Relaxed surfaces of NiCr (P4/mmm)

Miller indices refer to the conventional cell with roughly a = 2.6 Å, c = 3.6 Å. A slab's termination, or an adsorbate's site, needn't be the most stable one. Unless it was free, the lattice is the bulk crystal's, which may come from another functional.

A (101) slab (12 Cr and 12 Ni atoms, net moment 3 μB), relaxed in r2SCAN:
24
Lattice="5.0306 0 0 2.5153 4.4598 0 0 0 24.6655" pbc="T T F"
Cr 3.773 2.282 7.118
Cr 6.288 2.294 7.107
Ni 2.514 0.066 7.215
Ni 5.032 0.066 7.215
Cr 1.258 0.833 9.212
Cr 3.773 0.823 9.231
Ni 2.515 3.046 9.227
Ni 5.031 3.046 9.227
Ni 2.514 1.619 11.297
Ni 5.032 1.619 11.297
Cr 6.288 3.841 11.297
Cr 3.773 3.854 11.28
Ni 2.514 0.208 13.368
Ni 5.032 0.208 13.368
Cr 3.773 2.445 13.369
Cr 6.288 2.432 13.386
Cr 3.773 1.003 15.434
Ni 2.516 3.24 15.439
Ni 5.03 3.24 15.439
Cr 1.258 0.993 15.454
Ni 2.514 1.761 17.45
Ni 5.032 1.761 17.45
Cr 6.288 4.004 17.548
Cr 3.773 3.992 17.558

A (112) slab (10 Cr and 10 Ni atoms, net moment 1.2 μB), relaxed in r2SCAN:
20
Lattice="3.5572 0 0 0 5.1202 0 0 0 25.7936" pbc="T T F"
Cr 1.779 1.373 7.112
Ni 1.779 3.937 7.293
Cr 0 0.108 8.421
Ni 0 2.665 8.412
Ni 1.779 1.426 9.695
Cr 1.779 3.98 9.715
Ni 0 0.182 10.989
Cr 0 2.743 10.978
Cr 1.779 1.504 12.25
Ni 1.779 4.067 12.264
Cr 0 0.269 13.546
Ni 0 2.83 13.537
Ni 1.779 1.593 14.81
Cr 1.779 4.156 14.822
Ni 0 0.346 16.092
Cr 0 2.907 16.076
Cr 1.779 1.66 17.379
Ni 1.779 4.219 17.378
Ni 0 2.942 18.494
Cr 0 0.379 18.672
